Relaxed surfaces of Na2Li2Sr2CaSi2N6 (Cm)

Miller indices refer to the conventional cell with roughly a = 6.7 Å, b = 10.2 Å, c = 5.9 Å, beta = 99.3°. A slab's termination, or an adsorbate's site, needn't be the most stable one. Unless it was free, the lattice is the bulk crystal's, which may come from another functional.

A (20-1) slab (4 Ca, 8 Li, 24 N, 8 Na, 8 Si and 8 Sr atoms), relaxed in r2SCAN with the first 23 atoms held:
60
Lattice="8.1634 0 0 1.6437 7.9962 0 0 0 27.8465" pbc="T T F"
N 0.203 0.165 11.783
Sr 2.962 0.012 11.996
Sr 0.608 2.899 11.996
Li 6.505 1.182 12.291
Li 2.468 6.134 12.291
N 3.219 2.625 12.503
N 6.134 3.147 12.614
N 4.317 5.375 12.614
Si 4.525 3.689 13.085
Na 8.735 5.257 13.923
Na 6.908 7.498 13.923
Si 2.794 2.278 14.209
Ca 0.515 0.42 14.555
N 3.013 0.601 14.618
N 1.195 2.83 14.618
N 4.113 3.353 14.895
Sr 6.872 3.2 15.108
Sr 4.519 6.087 15.108
Li 4.734 1.326 15.403
Li 2.252 4.37 15.403
N 7.129 5.813 15.615
N 6.584 0.566 15.726
N 1.88 6.335 15.726
Na 2.592 6.715 7.77
Ca 2.595 2.105 8.393
N 5.016 2.236 8.482
Si 4.827 3.917 8.527
N 3.193 4.469 8.492
Li 6.945 1.799 8.77
Sr 6.527 7.665 8.889
Sr 8.62 4.665 8.973
N 5.979 5.073 9.003
N 9.097 7.544 9.326
Li 4.21 6.038 9.392
N 3.896 7.96 9.446
N 0.531 2.215 9.52
Si 0.661 0.52 9.93
Na 4.932 2.104 10.851
Na 2.936 4.302 10.871
Si 8.698 7.113 11.05
N 8.922 5.423 11.405
N 7.095 7.662 11.435
Ca 6.388 5.206 11.459
Si 8.428 6.872 16.218
Na 2.941 0.301 17.011
Na 0.886 2.823 17.012
Si 6.7 5.463 17.336
Ca 4.473 3.647 17.549
N 6.883 3.762 17.703
N 5.07 5.985 17.701
N 8.015 6.535 17.972
Sr 6.771 1.242 18.318
Sr 2.579 6.382 18.317
N 1.221 0.997 18.594
Li 8.482 4.442 18.819
Li 6.059 7.416 18.817
N 4.146 1.543 18.892
N 2.346 3.752 18.893
Si 2.487 2.029 18.979
Na 4.31 3.514 20.386

A (20-1) slab (4 Ca, 8 Li, 24 N, 8 Na, 8 Si and 8 Sr atoms), relaxed in r2SCAN with the first 27 atoms held:
60
Lattice="8.1634 0 0 1.6437 7.9962 0 0 0 27.0084" pbc="T T F"
Si 8.691 7.086 11.097
Ca 6.412 5.228 11.443
N 8.91 5.409 11.506
N 7.093 7.639 11.506
N 0.203 0.165 11.783
Sr 2.962 0.012 11.996
Sr 0.608 2.899 11.996
Li 6.505 1.182 12.291
Li 2.468 6.134 12.291
N 3.219 2.625 12.503
N 6.134 3.147 12.614
N 4.317 5.375 12.614
Si 4.525 3.689 13.085
Na 8.735 5.257 13.923
Na 6.908 7.498 13.923
Si 2.794 2.278 14.209
Ca 0.515 0.42 14.555
N 3.013 0.601 14.618
N 1.195 2.83 14.618
N 4.113 3.353 14.895
Sr 6.872 3.2 15.108
Sr 4.519 6.087 15.108
Li 4.734 1.326 15.403
Li 2.252 4.37 15.403
N 7.129 5.813 15.615
N 6.584 0.566 15.726
N 1.88 6.335 15.726
Na 7.166 1.392 7.556
Na 2.806 6.739 7.556
Ca 2.55 2.079 8.342
N 5.035 2.229 8.534
N 3.197 4.483 8.534
Si 4.791 3.906 8.554
Sr 8.816 4.839 8.93
Sr 6.515 7.661 8.93
N 6.044 4.928 9.076
N 9.113 7.43 9.347
N 8.603 2.201 9.458
Li 6.75 2.853 9.487
Li 4.154 6.037 9.487
N 3.888 7.984 9.458
Si 0.617 0.503 9.918
Na 4.785 2.017 10.92
Na 2.939 4.281 10.92
Si 8.439 6.881 16.212
Na 2.959 0.326 16.997
Na 0.916 2.833 16.997
Si 6.726 5.484 17.331
N 6.93 3.792 17.711
N 5.11 6.024 17.711
N 8.04 6.555 17.959
Ca 4.604 3.754 18.177
Sr 6.751 1.222 18.325
Sr 2.556 6.366 18.325
N 1.217 0.992 18.622
N 4.099 1.469 18.807
N 2.264 3.719 18.807
Li 8.471 4.409 18.868
Li 6.024 7.41 18.868
Si 2.498 2.037 18.976

A (11-1) slab (3 Ca, 6 Li, 18 N, 6 Na, 6 Si and 6 Sr atoms), relaxed in r2SCAN with the first 17 atoms held:
45
Lattice="6.1593 0 0 -3.0038 7.5907 0 0 0 27.976" pbc="T T F"
Li 2.891 1.497 11.587
Na -1.793 7.089 12.044
Sr 3.546 4.195 12.273
N 2.115 6.436 12.549
N 4.398 1.695 12.926
Ca 0.353 2.831 13.074
N -0.457 5.197 13.225
Si 5.176 0.272 13.616
Si 1.139 5.592 13.792
N 0.646 0.694 14.136
Li -0.921 6.864 14.277
N 1.952 4.195 14.436
Sr 2.908 1.899 15.048
N 1.147 7.014 14.953
Na -1.733 4.504 15.171
Li 2.369 5.496 15.932
Na 0.689 3.497 16.389
Na 0.987 3.473 7.261
Sr 4.064 0.307 7.995
N 2.807 2.478 8.314
N 1.887 5.334 8.59
N 0.067 1.289 8.797
Ca -2.221 6.489 8.805
Li 4.969 2.853 9.088
Si 2.734 3.945 9.296
Si 1.658 1.673 9.452
N 4.279 4.474 9.873
N 2.451 0.215 10.039
Sr 0.375 5.387 10.646
N 1.765 3.035 10.652
Na 5.01 0.616 10.859
Sr -0.125 0.615 16.712
N 4.604 2.858 16.884
Ca -0.158 6.795 17.24
N 3.85 5.734 17.327
N 2.024 1.549 17.558
Si -1.523 4.297 18.001
Si 3.591 2.043 18.089
N 0.137 4.7 18.43
Li 1.448 3.127 18.689
N 4.355 0.633 18.865
N 3.541 3.466 19.189
Sr 2.21 5.77 19.304
Na 2.118 0.396 19.777
Li 4.781 2.218 20.068

A (001) slab (2 Ca, 4 Li, 12 N, 4 Na, 4 Si and 4 Sr atoms), relaxed in r2SCAN with the first 12 atoms held:
30
Lattice="6.1593 0 0 -2.4818 5.6372 0 0 0 25.8506" pbc="T T F"
N 2.474 1.16 11.594
N 0.065 2.732 11.594
N 2.637 4.042 12.119
Na 4.948 0.79 12.301
Si 1.661 2.546 12.261
Na -1.271 4.847 12.301
Li 2.891 0.836 13.55
Li -0.399 2.983 13.55
Si 2.694 4.129 13.898
N 1.669 2.558 14.096
N 4.324 3.997 14.555
N 1.916 5.568 14.555
Li 3.746 2.081 7.678
Li 0.395 4.267 7.678
Si 3.183 4.879 8.349
N 2.245 3.442 8.369
N 4.887 0.732 8.625
N -1.299 4.768 8.625
Ca 0.971 1.488 9.465
Sr 4.081 2.781 10.341
Sr 0.901 4.856 10.341
Ca 0.285 0.436 15.654
Sr 3.604 2.072 16.135
Sr 0.444 4.134 16.135
N 1.948 0.369 17.5
N -0.447 1.931 17.5
Si 1.208 1.852 17.929
N 2.131 3.266 17.958
Na 4.199 0.02 18.568
Na -1.674 3.851 18.568
